Relaxed structures: I41md NbAs(101) on Cccm SrGa2Te4(110)

4 cells of NbAs(101) on 1 of SrGa2Te4(110), with [010] along [1-10]; the film is strained by −2.4% and −4.1% in the plane and +2.8% along its normal. The learned potential PET-MAD placed the film on the substrate, for up to three pairs of terminations. DFT then relaxed up to 6 Å on each side of the interface, with the rest of the substrate held and the rest of the film rigid, and the same atoms of each slab alone.

The interface (32 As, 16 Ga, 32 Nb, 8 Sr and 32 Te atoms), relaxed in r2SCAN+rVV10:
120
Lattice="6.7384 0 0 0 11.715 0 0 0 50.4" pbc="T T F"
Te 1.869 1.931 6.915
Te 3.309 6.073 7.842
Ga 0.718 0.594 8.588
Ga 1.041 5.938 8.783
Te 4.955 0.034 9.017
Sr 3.343 3.017 9.699
Te 6.688 3.875 9.89
Te 6.698 7.962 9.973
Sr 3.357 8.728 10.046
Te 1.812 0.013 10.902
Ga 5.89 5.867 11.45
Ga 5.971 11.713 11.477
Te 3.276 5.843 11.789
Te 5.017 2.04 12.85
Te 5.017 9.675 12.85
Te 6.737 5.857 13.927
Ga 4.105 0 14.255
Ga 4.097 5.857 14.269
Te 1.543 0 14.816
Sr 6.709 2.929 15.763
Te 3.339 3.817 15.763
Te 3.339 7.897 15.763
Sr 6.709 8.786 15.763
Te 5.136 0 16.71
Ga 2.574 0 17.271
Ga 2.582 5.857 17.257
Te 6.68 5.857 17.599
Te 1.662 2.04 18.677
Te 1.662 9.675 18.677
Te 3.383 5.857 19.754
Ga 0.751 0 20.082
Ga 0.743 5.857 20.096
Te 4.927 0 20.643
Sr 3.354 2.929 21.59
Te 6.723 3.817 21.59
Te 6.723 7.897 21.59
Sr 3.354 8.786 21.59
Te 1.781 0 22.537
Ga 5.958 0 23.098
Ga 5.966 5.857 23.084
Te 3.326 5.857 23.426
Te 5.046 2.04 24.504
Te 5.046 9.675 24.504
Te 0.144 5.643 25.561
Ga 4.255 5.733 25.85
Ga 4.113 0.026 26.016
Te 1.505 11.579 26.2
Te 3.361 3.591 27.229
Sr 0.296 8.585 27.183
Sr 0.064 2.562 27.268
Te 3.623 7.457 27.656
Ga 3.855 0.994 28.416
Ga 3.577 5.173 29.324
Te 0.292 4.961 29.496
Te 1.984 10.576 29.611
Te 5.448 10.586 29.571
As 5.355 2.295 30.445
As 2.025 2.282 30.501
As 0.323 8.091 30.589
As 3.693 8.041 30.791
Nb 0.332 0.449 31.206
Nb 3.689 0.363 31.167
Nb 1.984 6.273 31.357
Nb 5.391 6.265 31.352
Nb 0.329 3.578 32.032
Nb 3.699 3.575 31.965
Nb 1.995 9.405 32.126
Nb 5.394 9.417 32.106
As 2.014 0.028 33.171
As 5.378 0.034 33.165
As 0.32 5.848 33.234
As 3.693 5.84 33.222
As 2.016 3.176 33.965
As 5.376 3.177 33.966
As 3.698 9.028 34.039
As 0.323 9.026 34.053
Nb 0.329 1.354 34.634
Nb 3.699 1.353 34.635
Nb 2.011 7.191 34.665
Nb 5.375 7.191 34.665
Nb 2.012 10.388 35.438
Nb 5.378 10.389 35.437
Nb 0.327 4.506 35.452
Nb 3.696 4.509 35.452
As 2.01 0.973 36.61
As 5.38 0.973 36.61
As 0.326 6.83 36.61
As 3.695 6.83 36.61
As 2.012 4.129 37.403
As 5.381 4.129 37.403
As 0.327 9.986 37.403
As 3.696 9.986 37.403
Nb 0.326 2.294 38.055
Nb 3.695 2.294 38.055
Nb 2.011 8.152 38.055
Nb 5.38 8.152 38.055
Nb 0.327 5.487 38.852
Nb 3.696 5.487 38.852
Nb 2.012 11.345 38.852
Nb 5.381 11.345 38.852
As 2.008 1.951 40
As 5.377 1.951 40
As 0.323 7.809 40
As 3.692 7.809 40
As 2.013 5.124 40.851
As 5.382 5.124 40.851
As 0.329 10.982 40.851
As 3.698 10.982 40.851
Nb 0.325 3.249 41.492
Nb 3.694 3.249 41.492
Nb 2.009 9.106 41.492
Nb 5.378 9.106 41.492
Nb 2.016 0.713 42.19
Nb 5.385 0.713 42.19
Nb 0.331 6.57 42.19
Nb 3.701 6.57 42.19
As 1.992 2.848 43.509
As 5.361 2.848 43.509
As 0.307 8.706 43.509
As 3.677 8.706 43.509

The strained slab of I41md NbAs(101) alone (32 As and 32 Nb atoms), relaxed in r2SCAN+rVV10:
64
Lattice="6.7384 0 0 0 11.715 0 0 0 25.92" pbc="T T F"
As 2.029 2.136 6.541
As 5.397 2.136 6.541
As 0.344 7.992 6.542
As 3.713 7.992 6.542
Nb 0.344 0.302 7.204
Nb 3.713 0.302 7.204
Nb 2.028 6.159 7.203
Nb 5.397 6.159 7.203
Nb 2.029 9.349 7.949
Nb 5.398 9.349 7.949
Nb 0.344 3.489 7.95
Nb 3.713 3.49 7.95
As 0.344 5.801 9.088
As 3.713 5.801 9.088
As 2.028 11.659 9.089
As 5.397 11.659 9.089
As 2.029 3.123 9.905
As 5.398 3.123 9.905
As 0.344 8.98 9.904
As 3.713 8.98 9.904
Nb 0.344 1.288 10.536
Nb 3.713 1.288 10.536
Nb 2.028 7.145 10.535
Nb 5.398 7.145 10.535
Nb 0.344 4.468 11.341
Nb 3.713 4.468 11.341
Nb 2.029 10.325 11.34
Nb 5.398 10.325 11.34
As 2.028 0.919 12.501
As 5.397 0.919 12.501
As 0.343 6.777 12.501
As 3.712 6.777 12.501
As 2.029 4.075 13.295
As 5.399 4.075 13.295
As 0.345 9.933 13.295
As 3.714 9.933 13.295
Nb 0.344 2.24 13.947
Nb 3.713 2.24 13.947
Nb 2.028 8.098 13.947
Nb 5.397 8.098 13.947
Nb 0.345 5.433 14.743
Nb 3.714 5.433 14.743
Nb 2.029 11.291 14.743
Nb 5.399 11.291 14.743
As 2.025 1.897 15.891
As 5.394 1.897 15.891
As 0.341 7.755 15.891
As 3.71 7.755 15.891
As 2.031 5.071 16.742
As 5.4 5.071 16.742
As 0.346 10.928 16.742
As 3.715 10.928 16.742
Nb 0.342 3.195 17.383
Nb 3.711 3.195 17.383
Nb 2.027 9.053 17.383
Nb 5.396 9.053 17.383
Nb 2.034 0.659 18.081
Nb 5.403 0.659 18.081
Nb 0.349 6.516 18.081
Nb 3.718 6.516 18.081
As 2.01 2.795 19.4
As 5.379 2.795 19.4
As 0.325 8.652 19.4
As 3.694 8.652 19.4

The interface (32 As, 16 Ga, 32 Nb, 8 Sr and 32 Te atoms), relaxed in r2SCAN+rVV10:
120
Lattice="6.7384 0 0 0 11.715 0 0 0 50.4" pbc="T T F"
Te 1.869 1.931 6.876
Te 3.309 6.073 7.803
Ga 0.718 0.594 8.549
Ga 1.041 5.938 8.743
Te 4.955 0.034 8.977
Sr 3.343 3.017 9.659
Te 6.688 3.875 9.85
Te 6.698 7.962 9.934
Sr 3.357 8.728 10.007
Te 1.812 0.013 10.863
Ga 5.89 5.867 11.411
Ga 5.971 11.713 11.438
Te 3.276 5.843 11.749
Te 5.017 2.04 12.81
Te 5.017 9.675 12.81
Te 6.737 5.857 13.888
Ga 4.105 0 14.216
Ga 4.097 5.857 14.229
Te 1.543 0 14.777
Sr 6.709 2.929 15.724
Te 3.339 3.817 15.724
Te 3.339 7.897 15.724
Sr 6.709 8.786 15.724
Te 5.136 0 16.67
Ga 2.574 0 17.231
Ga 2.582 5.857 17.218
Te 6.68 5.857 17.559
Te 1.662 2.04 18.637
Te 1.662 9.675 18.637
Te 3.383 5.857 19.715
Ga 0.751 0 20.043
Ga 0.743 5.857 20.056
Te 4.927 0 20.604
Sr 3.354 2.929 21.551
Te 6.723 3.817 21.551
Te 6.723 7.897 21.551
Sr 3.354 8.786 21.551
Te 1.781 0 22.497
Ga 5.966 5.857 23.045
Ga 5.958 0 23.058
Te 3.326 5.857 23.386
Te 5.046 2.04 24.464
Te 5.046 9.675 24.464
Te 0.091 5.763 25.503
Ga 4.155 0.008 25.918
Ga 4.166 5.801 25.902
Te 1.616 0.078 26.63
Sr 0.066 8.732 27.064
Te 3.518 7.955 27.28
Sr 0.05 2.895 27.381
Te 3.554 3.875 27.646
Te 5.2 11.699 28.35
Te 0.361 5.912 28.982
Ga 3.021 6.053 29.064
Ga 2.679 11.704 29.133
Te 1.51 9.446 29.884
As 2.222 1.134 31.254
As 5.557 1.101 31.298
As 3.84 6.81 31.259
As 0.382 6.853 31.389
As 2.183 4.342 32.053
As 5.551 4.334 32.09
As 3.908 10.21 32.106
As 0.504 10.211 32.196
Nb 2.18 8.285 32.602
Nb 0.504 2.474 32.706
Nb 3.889 2.477 32.731
Nb 5.479 8.304 32.673
Nb 2.223 11.559 33.517
Nb 5.54 11.572 33.525
Nb 0.496 5.632 33.57
Nb 3.853 5.651 33.557
As 2.186 2.136 34.681
As 5.561 2.139 34.689
As 0.498 7.975 34.651
As 3.844 7.982 34.66
As 2.188 5.292 35.524
As 5.545 5.295 35.522
As 0.504 11.168 35.489
As 3.872 11.156 35.508
Nb 0.502 3.464 36.131
Nb 3.869 3.458 36.137
Nb 2.177 9.327 36.116
Nb 5.552 9.319 36.114
Nb 2.184 0.799 36.93
Nb 5.554 0.799 36.93
Nb 0.5 6.657 36.93
Nb 3.869 6.657 36.93
As 2.183 3.095 38.095
As 5.552 3.095 38.095
As 0.498 8.952 38.095
As 3.867 8.952 38.095
As 0.499 0.476 38.896
As 3.869 0.476 38.896
As 2.184 6.333 38.896
As 5.553 6.333 38.896
Nb 0.501 4.479 39.457
Nb 3.87 4.479 39.457
Nb 2.185 10.337 39.457
Nb 5.554 10.337 39.457
Nb 2.184 1.789 40.382
Nb 5.553 1.789 40.382
Nb 0.499 7.647 40.382
Nb 3.868 7.647 40.382
As 2.184 4.169 41.352
As 5.553 4.169 41.352
As 0.499 10.027 41.352
As 3.869 10.027 41.352
As 0.5 1.433 42.472
As 3.869 1.433 42.472
As 2.185 7.291 42.472
As 5.554 7.291 42.472
Nb 0.501 5.311 42.897
Nb 3.87 5.311 42.897
Nb 2.185 11.169 42.897
Nb 5.554 11.169 42.897
Nb 2.183 3.113 43.581
Nb 5.552 3.113 43.581
Nb 0.498 8.97 43.581
Nb 3.868 8.97 43.581

The strained slab of I41md NbAs(101) alone (32 As and 32 Nb atoms), relaxed in r2SCAN+rVV10:
64
Lattice="6.7384 0 0 0 11.715 0 0 0 25.6" pbc="T T F"
As 2.18 0.979 6.664
As 5.55 0.979 6.664
As 0.496 6.836 6.664
As 3.865 6.836 6.664
As 2.183 4.334 7.421
As 5.552 4.334 7.42
As 0.498 10.192 7.421
As 3.867 10.192 7.421
Nb 0.498 2.438 8.071
Nb 3.867 2.438 8.07
Nb 2.182 8.295 8.07
Nb 5.551 8.296 8.07
Nb 0.498 5.657 8.907
Nb 3.868 5.657 8.907
Nb 2.183 11.515 8.907
Nb 5.552 11.514 8.907
As 2.183 2.111 10.048
As 5.552 2.111 10.048
As 0.498 7.968 10.048
As 3.867 7.968 10.048
As 2.183 5.273 10.887
As 5.552 5.273 10.887
As 0.498 11.131 10.887
As 3.868 11.131 10.887
Nb 0.498 3.442 11.52
Nb 3.867 3.442 11.52
Nb 2.183 9.3 11.52
Nb 5.552 9.3 11.52
Nb 2.183 0.767 12.318
Nb 5.553 0.767 12.318
Nb 0.499 6.625 12.318
Nb 3.868 6.625 12.318
As 2.182 3.063 13.483
As 5.551 3.063 13.483
As 0.497 8.92 13.483
As 3.866 8.92 13.483
As 0.498 0.444 14.284
As 3.867 0.444 14.284
As 2.183 6.301 14.284
As 5.552 6.301 14.284
Nb 0.5 4.447 14.845
Nb 3.869 4.447 14.845
Nb 2.184 10.305 14.845
Nb 5.553 10.305 14.845
Nb 2.183 1.757 15.77
Nb 5.552 1.757 15.77
Nb 0.498 7.614 15.77
Nb 3.867 7.614 15.77
As 2.183 4.137 16.739
As 5.552 4.137 16.739
As 0.498 9.995 16.739
As 3.867 9.995 16.739
As 0.499 1.401 17.86
As 3.868 1.401 17.86
As 2.184 7.259 17.86
As 5.553 7.259 17.86
Nb 0.499 5.279 18.285
Nb 3.869 5.279 18.285
Nb 2.184 11.137 18.285
Nb 5.553 11.137 18.285
Nb 2.182 3.081 18.969
Nb 5.551 3.081 18.969
Nb 0.497 8.938 18.969
Nb 3.867 8.938 18.969

The interface (32 As, 16 Ga, 32 Nb, 8 Sr and 32 Te atoms), relaxed in r2SCAN+rVV10:
120
Lattice="6.7384 0 0 0 11.715 0 0 0 50.4" pbc="T T F"
Te 3.03 3.853 6.782
Sr 6.186 2.881 7.741
Te 5.163 11.539 7.661
Ga 2.303 5.272 8.665
Te 6.57 5.973 8.918
Ga 3.248 11.635 9.197
Te 1.751 1.942 10.034
Te 1.776 9.649 9.977
Te 3.333 5.798 10.996
Ga 0.673 5.866 11.405
Ga 0.767 11.607 11.381
Te 4.946 11.703 11.939
Sr 3.324 2.929 12.907
Te 6.694 3.817 12.907
Te 6.694 7.897 12.907
Sr 3.324 8.786 12.907
Te 1.751 0 13.853
Ga 5.928 0 14.415
Ga 5.936 5.857 14.401
Te 3.296 5.857 14.743
Te 5.017 2.04 15.82
Te 5.017 9.675 15.82
Te 6.737 5.857 16.898
Ga 4.105 0 17.226
Ga 4.097 5.857 17.24
Te 1.543 0 17.787
Sr 6.709 2.929 18.734
Te 3.339 3.817 18.734
Te 3.339 7.897 18.734
Sr 6.709 8.786 18.734
Te 5.136 0 19.681
Ga 2.574 0 20.242
Ga 2.582 5.857 20.228
Te 6.68 5.857 20.57
Te 1.662 2.04 21.647
Te 1.662 9.675 21.647
Te 3.383 5.857 22.725
Ga 0.751 0 23.053
Ga 0.743 5.857 23.067
Te 4.927 0 23.614
Sr 3.354 2.929 24.561
Te 6.723 3.817 24.561
Te 6.723 7.897 24.561
Sr 3.354 8.786 24.561
Te 1.817 0.009 25.484
Ga 5.992 0.189 26.028
Ga 5.975 5.857 26.085
Te 3.367 5.786 26.617
Te 4.978 9.794 27.254
Te 5.353 2.103 27.66
Te 0.167 5.708 28.544
Ga 4.477 0.063 29.033
Te 1.866 0.275 29.145
Ga 4.338 5.86 29.122
Sr 0.26 8.863 29.439
Te 3.388 8.289 29.82
As 5.494 10.978 31.293
As 0.489 4.947 31.439
As 3.882 4.925 31.364
As 2.092 10.891 31.458
As 3.863 1.706 32.143
As 0.501 1.718 32.193
As 2.195 7.593 32.231
As 5.612 7.561 32.224
Nb 3.888 9.485 32.689
Nb 2.187 3.58 32.811
Nb 5.565 3.57 32.829
Nb 0.436 9.478 32.814
Nb 5.541 0.394 33.635
Nb 0.52 6.212 33.636
Nb 3.894 6.222 33.606
Nb 2.182 0.408 33.662
As 0.508 3.92 34.79
As 3.871 3.926 34.78
As 2.199 9.789 34.75
As 5.524 9.795 34.771
As 0.495 0.761 35.611
As 3.877 0.765 35.613
As 2.2 6.607 35.6
As 5.561 6.614 35.6
Nb 2.191 2.591 36.232
Nb 5.556 2.598 36.234
Nb 3.871 8.443 36.221
Nb 0.504 8.453 36.214
Nb 0.505 5.259 37.03
Nb 3.874 5.259 37.03
Nb 2.19 11.117 37.03
Nb 5.559 11.117 37.03
As 0.503 2.964 38.195
As 3.873 2.964 38.195
As 2.188 8.821 38.195
As 5.557 8.821 38.195
As 2.189 5.583 38.996
As 5.558 5.583 38.996
As 0.505 11.44 38.996
As 3.874 11.44 38.996
Nb 2.19 1.579 39.557
Nb 5.56 1.579 39.557
Nb 0.506 7.437 39.557
Nb 3.875 7.437 39.557
Nb 0.504 4.269 40.482
Nb 3.874 4.269 40.482
Nb 2.189 10.127 40.482
Nb 5.558 10.127 40.482
As 0.504 1.889 41.452
As 3.874 1.889 41.452
As 2.189 7.747 41.452
As 5.558 7.747 41.452
As 2.19 4.625 42.572
As 5.559 4.625 42.572
As 0.505 10.483 42.572
As 3.874 10.483 42.572
Nb 2.19 0.747 42.997
Nb 5.56 0.747 42.997
Nb 0.506 6.605 42.997
Nb 3.875 6.605 42.997
Nb 0.504 2.946 43.681
Nb 3.873 2.946 43.681
Nb 2.188 8.803 43.681
Nb 5.558 8.803 43.681
